Relaxed structures: P63/mcm Zr5Al3C(10-11) on F-43m SiC(110)

1 cell of Zr5Al3C(10-11) on 6 of SiC(110), with [1-210] along [001]; the film is strained by +4.9% and +1.2% in the plane and −2.4% along its normal. The learned potential PET-MAD placed the film on the substrate, for up to three pairs of terminations. DFT then relaxed up to 6 Å on each side of the interface, with the rest of the substrate held and the rest of the film rigid, and the same atoms of each slab alone.

The strained slab of P63/mcm Zr5Al3C(10-11) alone (18 Al, 6 C and 30 Zr atoms), relaxed in r2SCAN+rVV10:
54
Lattice="0 8.7007 0 -9.2285 -4.3503 0 0 0 25.6" pbc="T T F"
C -0.874 0.656 6.797
Zr -2.781 1.748 6.892
Zr -8.086 4.465 6.884
Zr -4.534 5.463 7.316
Al -7.092 -1.558 7.543
Al -1.829 4.446 7.717
Zr -1.812 7.672 7.892
Zr -8.151 1.155 8.007
Al -5.712 2.753 7.955
Zr -0.508 1.943 8.822
Zr -4.803 -0.014 8.936
C -2.641 0.915 8.852
Zr -6.299 5.203 9.46
Al -8.783 3.512 9.616
Zr -3.549 2.847 9.881
Al -3.557 6.171 9.859
Al -7.502 -0.772 10.158
Zr -0.712 5.25 10.216
Zr -2.28 -0.01 10.93
C -4.417 0.947 10.949
Zr -6.561 1.896 11.007
Zr -8.059 -3.272 11.689
Al -1.329 2.725 11.697
Zr -5.311 -0.958 12.031
Al -5.257 4.397 11.995
Zr -2.482 5.339 12.397
Al -0.072 7.087 12.403
Zr -4.021 1.893 13.011
C -6.173 0.958 13.104
Zr -8.322 0.018 13.198
Al -3.041 -0.823 13.809
Zr -0.637 0.925 13.814
Al -7.086 -2.469 14.247
Zr -7.03 2.873 14.165
Al -1.801 3.547 14.563
Zr -4.275 5.247 14.578
Zr -5.796 0.032 15.176
C -7.96 0.994 15.27
Zr -0.846 6.292 15.275
Zr -2.394 1.016 15.947
Al -4.803 2.693 16.047
Zr -8.799 -0.905 16.416
Al -8.788 4.48 16.362
Al -3.631 -1.568 16.704
Zr -5.996 5.354 16.772
Zr -7.57 1.893 17.3
Zr -2.516 4.283 17.379
C -0.586 5.399 17.5
Al -6.38 -0.804 18.002
Zr -4.065 0.887 18.213
Zr -1.179 7.343 18.249
Al -1.153 1.655 18.361
Al -5.242 3.41 18.659
Zr -7.701 -3.537 18.838

The interface (18 Al, 78 C, 72 Si and 30 Zr atoms), relaxed in r2SCAN+rVV10:
198
Lattice="0 8.7007 0 -9.2285 -4.3503 0 0 0 43.2" pbc="T T F"
C -6.155 1.129 6.593
C -3.079 1.129 6.593
C -0.002 1.129 6.593
C -6.155 5.479 6.593
C -3.079 5.48 6.593
C -0.002 5.48 6.593
Si -7.694 -2.398 6.83
Si -7.694 1.952 6.83
Si -4.618 1.952 6.83
Si -1.542 1.952 6.83
Si -4.618 6.303 6.83
Si -1.542 6.303 6.83
C -7.692 -1.059 8.099
C -4.616 -1.059 8.099
Si -6.154 0.003 8.062
Si -3.077 0.003 8.062
Si -0.001 0.003 8.062
C -7.692 3.291 8.099
C -4.616 3.291 8.099
C -1.54 3.291 8.099
Si -6.154 4.353 8.062
Si -3.077 4.353 8.062
Si -0.001 4.353 8.062
C -1.54 7.641 8.099
C -6.154 1.085 9.644
C -3.078 1.085 9.644
C -0.002 1.085 9.644
C -6.154 5.435 9.644
C -3.078 5.435 9.644
C -0.002 5.435 9.644
Si -7.692 -2.178 9.67
Si -7.692 2.173 9.67
Si -4.616 2.173 9.67
Si -1.539 2.173 9.67
Si -4.616 6.523 9.67
Si -1.539 6.523 9.67
C -7.692 -1.084 11.188
C -4.616 -1.084 11.188
Si -6.153 0.003 11.184
Si -3.077 0.003 11.184
Si -0.001 0.003 11.184
C -7.692 3.267 11.188
C -4.616 3.267 11.188
C -1.54 3.267 11.188
Si -6.153 4.353 11.184
Si -3.077 4.353 11.184
Si -0.001 4.353 11.184
C -1.54 7.617 11.188
Si -7.69 -2.175 12.723
Si -4.614 -2.175 12.723
C -6.152 1.088 12.723
C -3.076 1.088 12.723
C 0 1.088 12.723
Si -7.69 2.175 12.723
Si -4.614 2.175 12.723
Si -1.538 2.175 12.723
C -6.152 5.438 12.723
C -3.076 5.438 12.723
C 0 5.438 12.723
Si -1.538 6.526 12.723
C -7.69 -1.088 14.261
C -4.614 -1.088 14.261
Si -6.152 0 14.261
Si -3.076 0 14.261
Si 0 0 14.261
C -7.69 3.263 14.261
C -4.614 3.263 14.261
C -1.538 3.263 14.261
Si -6.152 4.35 14.261
Si -3.076 4.35 14.261
Si 0 4.35 14.261
C -1.538 7.613 14.261
Si -7.69 -2.175 15.799
Si -4.614 -2.175 15.799
C -6.152 1.088 15.799
C -3.076 1.088 15.799
C 0 1.088 15.799
Si -7.69 2.175 15.799
Si -4.614 2.175 15.799
Si -1.538 2.175 15.799
C -6.152 5.438 15.799
C -3.076 5.438 15.799
C 0 5.438 15.799
Si -1.538 6.526 15.799
C -7.69 -1.088 17.337
C -4.614 -1.088 17.337
Si -6.152 0 17.337
Si -3.076 0 17.337
Si 0 0 17.337
C -7.69 3.263 17.337
C -4.614 3.263 17.337
C -1.538 3.263 17.337
Si -6.152 4.35 17.337
Si -3.076 4.35 17.337
Si 0 4.35 17.337
C -1.538 7.613 17.337
C -6.149 1.091 18.849
Si -7.7 -2.18 18.877
C -9.221 1.087 18.879
C -3.08 1.092 18.864
C -0.005 1.085 18.886
Si -7.687 2.18 18.875
Si -4.615 2.183 18.875
Si -1.54 2.177 18.887
C -6.153 5.441 18.891
C -3.067 5.434 18.884
Si -4.604 6.517 18.876
Si -1.529 6.525 18.879
C -7.695 -1.094 20.411
C -4.603 -1.097 20.412
Si -6.152 -0.023 20.351
Si -3.054 -0.006 20.386
Si 0 0.005 20.442
C -7.69 3.273 20.42
C -4.615 3.285 20.424
C -1.533 3.257 20.437
Si -0.013 4.345 20.418
Si -6.155 4.364 20.437
Si -3.065 4.35 20.434
C -1.532 7.605 20.412
C -6.153 1.1 21.8
C -3.045 1.121 21.867
Si -7.727 2.136 21.928
Si -4.6 2.138 21.917
C -0.037 5.432 21.947
C -9.211 -3.275 22.007
Si -7.743 -2.13 21.986
Si -4.561 -2.143 21.98
Si -1.508 2.174 22.01
C -3.072 5.429 22.004
Si -1.538 6.547 21.988
C -6.152 5.487 22.052
Si -6.111 0.13 23.341
Si -2.959 0.095 23.397
Si -6.213 4.07 23.358
C -7.711 -0.98 23.525
C -4.541 -0.967 23.511
C -7.741 3.101 23.503
C -4.605 3.083 23.499
Si -3.066 4.223 23.523
Si -0.119 4.384 23.524
C -1.551 7.628 23.486
C -1.502 3.198 23.576
Si -9.213 4.292 23.611
Zr -6.085 -2.287 24.514
Zr -7.609 1.374 25.129
Zr -3.007 6.644 25.126
Zr -4.561 0.973 25.335
Al -4.964 3.697 25.409
Zr -8.832 -1.95 25.535
C -0.355 5.053 25.469
Al -1.846 0.648 25.913
Al -7.594 4.218 25.956
Zr -2.125 3.963 26.169
Al -6.352 -0.697 26.846
C -2.781 5.974 27.206
Zr -0.664 6.909 27.197
Zr -5.066 5.382 27.485
Zr -6.457 2.068 27.72
Al -8.856 -0.016 27.791
Al -3.714 2.497 28.121
Zr -3.715 -0.682 28.197
Zr -0.917 1.766 28.417
Al -7.85 4.412 28.719
Zr -2.446 5.129 29.317
C -4.575 6.183 29.426
Zr -6.8 -1.57 29.523
Al -1.466 7.93 30.013
Zr -8.267 1.847 30.061
Al -5.475 0.908 30.385
Zr -5.529 4.253 30.421
Zr -2.7 1.849 30.787
Al -0.289 3.598 30.792
Zr -4.238 -1.597 31.401
C -6.391 -2.532 31.494
Zr -8.54 -3.472 31.587
Al -3.28 4.371 32.175
Zr -0.826 6.105 32.203
Zr -7.263 -0.593 32.578
Al -7.289 2.693 32.721
Al -2.021 0.021 32.903
Zr -4.506 1.761 32.979
Zr -6.007 5.251 33.536
C -8.192 -2.513 33.636
Zr -1.103 2.787 33.637
Zr -2.673 6.167 34.325
Al -5.068 -0.747 34.455
Al -9.06 0.936 34.833
Zr -9.024 4.295 34.751
Al -4.006 3.586 35.194
Zr -6.31 1.735 35.293
Zr -7.839 -1.689 35.617
Zr -2.719 0.743 35.664
C -0.813 1.86 35.863
Al -6.54 4.429 36.336
Zr -4.299 6.18 36.53
Zr -1.523 3.758 36.571
Al -1.375 6.86 36.67

The strained slab of P63/mcm Zr5Al3C(10-11) alone (18 Al, 6 C and 30 Zr atoms), relaxed in r2SCAN+rVV10:
54
Lattice="0 8.7007 0 -9.2285 -4.3503 0 0 0 25.6" pbc="T T F"
Zr -6.487 -2.64 6.643
Al -4.382 4.337 6.786
C -0.979 5.837 7.428
Zr -3.007 6.849 7.433
Zr -8.207 0.807 7.495
Zr -4.669 1.73 7.863
Al -7.054 3.604 7.978
Al -2.027 0.833 8.36
Zr -1.98 4.134 8.45
Zr -8.356 -2.476 8.594
Al -5.929 -0.806 8.693
Zr -0.673 7.047 9.399
C -2.8 6.08 9.478
Zr -4.962 5.185 9.556
Zr -6.463 1.703 10.085
Al -8.919 -0.032 10.197
Al -3.712 2.602 10.445
Zr -3.696 -0.694 10.521
Zr -0.875 1.709 10.798
Al -7.672 4.345 10.8
Zr -2.447 5.142 11.544
C -4.582 6.112 11.6
Zr -6.722 -1.634 11.667
Zr -8.221 1.802 12.308
Al -1.42 7.885 12.261
Al -5.429 0.863 12.632
Zr -5.483 4.208 12.668
Zr -2.654 1.804 13.034
Al -0.244 3.553 13.039
Zr -4.193 -1.642 13.648
C -6.346 -2.577 13.741
Zr -8.494 -3.517 13.835
Al -3.234 4.326 14.422
Zr -0.78 6.06 14.45
Zr -7.217 -0.638 14.825
Al -7.244 2.648 14.968
Al -1.976 -0.024 15.151
Zr -4.46 1.716 15.226
Zr -5.961 5.206 15.783
C -8.147 -2.558 15.884
Zr -1.058 2.742 15.884
Zr -2.627 6.122 16.572
Al -5.022 -0.792 16.702
Zr -8.978 4.25 16.998
Al -9.014 0.891 17.081
Al -3.96 3.541 17.441
Zr -6.265 1.69 17.541
Zr -7.794 -1.734 17.865
Zr -2.673 0.698 17.911
C -0.767 1.815 18.111
Al -6.494 4.384 18.584
Zr -1.477 3.713 18.819
Zr -4.253 6.135 18.778
Al -1.33 6.815 18.917

The interface (18 Al, 78 C, 72 Si and 30 Zr atoms), relaxed in r2SCAN+rVV10:
198
Lattice="0 8.7007 0 -9.2285 -4.3503 0 0 0 44.8" pbc="T T F"
C -6.155 1.129 7.276
C -3.079 1.129 7.276
C -0.002 1.129 7.276
C -6.155 5.479 7.276
C -3.079 5.48 7.276
C -0.002 5.48 7.276
Si -7.694 -2.398 7.513
Si -7.694 1.952 7.513
Si -4.618 1.952 7.513
Si -1.542 1.952 7.513
Si -4.618 6.303 7.513
Si -1.542 6.303 7.513
Si -6.154 0.003 8.745
Si -3.077 0.003 8.745
Si -0.001 0.003 8.745
Si -6.154 4.353 8.745
Si -3.077 4.353 8.745
Si -0.001 4.353 8.745
C -7.692 -1.059 8.782
C -4.616 -1.059 8.782
C -7.692 3.291 8.782
C -4.616 3.291 8.782
C -1.54 3.291 8.782
C -1.54 7.641 8.782
C -6.154 1.085 10.327
C -3.078 1.085 10.327
C -0.002 1.085 10.327
C -6.154 5.435 10.327
C -3.078 5.435 10.327
C -0.002 5.435 10.327
Si -7.692 -2.178 10.353
Si -7.692 2.173 10.353
Si -4.616 2.173 10.353
Si -1.539 2.173 10.353
Si -4.616 6.523 10.353
Si -1.539 6.523 10.353
C -7.692 -1.084 11.871
C -4.616 -1.084 11.871
Si -6.153 0.003 11.867
Si -3.077 0.003 11.867
Si -0.001 0.003 11.867
C -7.692 3.267 11.871
C -4.616 3.267 11.871
C -1.54 3.267 11.871
Si -6.153 4.353 11.867
Si -3.077 4.353 11.867
Si -0.001 4.353 11.867
C -1.54 7.617 11.871
Si -7.69 -2.175 13.406
Si -4.614 -2.175 13.406
C -6.152 1.088 13.406
C -3.076 1.088 13.406
C 0 1.088 13.406
Si -7.69 2.175 13.406
Si -4.614 2.175 13.406
Si -1.538 2.175 13.406
C -6.152 5.438 13.406
C -3.076 5.438 13.406
C 0 5.438 13.406
Si -1.538 6.526 13.406
C -7.69 -1.088 14.944
C -4.614 -1.088 14.944
Si -6.152 0 14.944
Si -3.076 0 14.944
Si 0 0 14.944
C -7.69 3.263 14.944
C -4.614 3.263 14.944
C -1.538 3.263 14.944
Si -6.152 4.35 14.944
Si -3.076 4.35 14.944
Si 0 4.35 14.944
C -1.538 7.613 14.944
Si -7.69 -2.175 16.482
Si -4.614 -2.175 16.482
C -6.152 1.088 16.482
C -3.076 1.088 16.482
C 0 1.088 16.482
Si -7.69 2.175 16.482
Si -4.614 2.175 16.482
Si -1.538 2.175 16.482
C -6.152 5.438 16.482
C -3.076 5.438 16.482
C 0 5.438 16.482
Si -1.538 6.526 16.482
C -7.69 -1.088 18.02
C -4.614 -1.088 18.02
Si -6.152 0 18.02
Si -3.076 0 18.02
Si 0 0 18.02
C -7.69 3.263 18.02
C -4.614 3.263 18.02
C -1.538 3.263 18.02
Si -6.152 4.35 18.02
Si -3.076 4.35 18.02
Si 0 4.35 18.02
C -1.538 7.613 18.02
C -6.148 1.091 19.549
Si -1.537 2.175 19.545
C -9.227 -3.261 19.567
Si -7.683 -2.18 19.569
Si -4.612 -2.172 19.567
C -9.215 1.096 19.551
C -3.072 1.088 19.551
Si -7.679 2.186 19.557
Si -4.609 2.179 19.567
C -6.144 5.435 19.573
C -3.072 5.445 19.566
Si -1.531 6.527 19.558
C -7.676 -1.103 21.121
C -4.606 -1.08 21.111
Si -9.217 -0.008 21.066
Si -6.149 0.003 21.081
Si -3.069 0.008 21.09
C -7.679 3.274 21.091
C -4.599 3.259 21.116
C -1.531 3.283 21.058
Si -9.209 4.358 21.115
Si -6.126 4.351 21.132
Si -3.077 4.36 21.107
C -1.526 7.62 21.099
C -9.219 1.086 22.617
C -6.159 1.111 22.584
C -3.039 1.121 22.595
Si -7.684 2.194 22.631
Si -1.524 2.2 22.573
Si -1.54 6.548 22.629
C -9.212 -3.231 22.66
Si -7.623 -2.228 22.683
Si -4.607 -2.134 22.684
Si -4.608 2.174 22.68
C -6.096 5.416 22.699
C -3.084 5.456 22.682
Si -9.098 -0.254 23.934
Si -6.166 0.001 24.074
Si -2.965 0.067 24.144
C -7.722 3.282 24.097
C -1.531 3.294 24.074
C -7.563 -1.199 24.233
C -4.562 -0.929 24.187
Si -0.005 0.07 24.241
Si -3.18 4.225 24.179
C -1.508 7.64 24.2
C -4.635 3.125 24.29
Si -6.123 4.307 24.328
Zr -1.278 5.651 25.302
Al -1.7 2.2 25.696
Al -4.139 6.699 25.787
Al -7.96 0.008 26.043
Zr -4.715 1.078 26.043
C -9.168 -3.491 26.061
Zr -7.913 3.071 26.21
Zr -6.934 -2.615 26.618
Zr -1.718 -0.35 26.988
Zr -3.157 4.617 27.296
Al -5.683 3.316 27.871
Zr -0.4 2.608 28.047
Al -0.477 5.814 27.994
Al -4.408 -1.035 28.183
Zr -6.695 0.635 28.345
C -1.233 0.659 28.954
Zr -3.396 1.666 29.098
Zr -8.388 4.064 29.107
Al -7.345 -1.869 29.703
Zr -4.822 5.231 29.728
Al -2.087 4.191 29.998
Zr -2.187 7.497 30.156
Zr -8.542 0.792 30.489
Al -6.092 2.555 30.454
Zr -0.862 1.672 31.085
C -3.014 0.736 31.178
Zr -5.163 -0.204 31.272
Al -9.111 3.306 31.883
Zr -6.706 5.054 31.887
Zr -3.869 2.654 32.254
Al -3.932 6.002 32.29
Al -7.895 -1.02 32.635
Zr -1.138 5.06 32.614
Zr -2.634 -0.197 33.279
C -4.766 0.76 33.334
Zr -6.894 1.714 33.365
Zr -8.456 -3.532 34.05
Al -1.651 2.503 34.132
Zr -5.631 -1.151 34.426
Al -5.629 4.277 34.434
Al -0.439 6.921 34.732
Zr -2.853 5.228 34.837
C -6.542 0.798 35.425
Zr -4.364 1.725 35.375
Zr -8.669 -0.201 35.509
Al -3.418 -0.998 36.346
Zr -1.012 0.602 36.29
Zr -7.378 2.74 36.409
Al -7.294 -2.743 36.527
Al -2.111 3.283 36.769
Zr -4.593 4.946 36.947
Zr -6.363 -0.008 37.406
C -8.279 1.036 37.535
Zr -1.051 5.967 37.483

The strained slab of P63/mcm Zr5Al3C(10-11) alone (18 Al, 6 C and 30 Zr atoms), relaxed in r2SCAN+rVV10:
54
Lattice="0 8.7007 0 -9.2285 -4.3503 0 0 0 25.6" pbc="T T F"
Zr -1.316 5.43 6.726
Al -3.804 -1.572 6.94
Al -7.849 0.113 7.225
Zr -4.919 0.994 7.419
Zr -7.809 3.14 7.401
Al -2.498 2.594 7.561
C -8.415 -3.599 8.102
Zr -6.459 -2.505 8.272
Zr -1.407 -0.116 8.305
Zr -3.011 5.104 8.782
Al -5.427 3.371 9.008
Zr -0.146 2.666 9.18
Al -0.245 6.006 9.257
Al -4.17 -0.899 9.544
Zr -6.591 0.763 9.644
C -1.012 0.796 10.307
Zr -3.179 1.747 10.403
Zr -8.137 4.195 10.354
Zr -4.636 5.273 11.041
Al -7.168 -1.759 11.061
Al -1.838 4.236 11.315
Zr -1.943 7.625 11.449
Al -5.857 2.64 11.739
Zr -8.331 0.89 11.78
Zr -0.644 1.766 12.391
C -2.797 0.831 12.484
Zr -4.946 -0.109 12.578
Al -8.894 3.4 13.189
Zr -6.489 5.149 13.194
Zr -3.652 2.748 13.56
Al -3.715 6.097 13.596
Al -7.678 -0.926 13.941
Zr -0.921 5.154 13.92
Zr -2.417 -0.102 14.585
C -4.548 0.854 14.64
Zr -6.677 1.808 14.671
Zr -8.239 -3.437 15.356
Al -1.433 2.598 15.438
Zr -5.414 -1.056 15.732
Al -5.412 4.372 15.74
Al -0.222 7.016 16.038
Zr -2.635 5.322 16.143
C -6.325 0.893 16.731
Zr -4.147 1.82 16.681
Zr -8.451 -0.107 16.815
Zr -0.795 0.697 17.596
Al -3.201 -0.904 17.652
Zr -7.161 2.834 17.715
Al -7.077 -2.649 17.834
Al -1.894 3.378 18.075
Zr -4.376 5.041 18.253
Zr -6.146 0.087 18.712
C -8.062 1.131 18.841
Zr -0.834 6.061 18.789
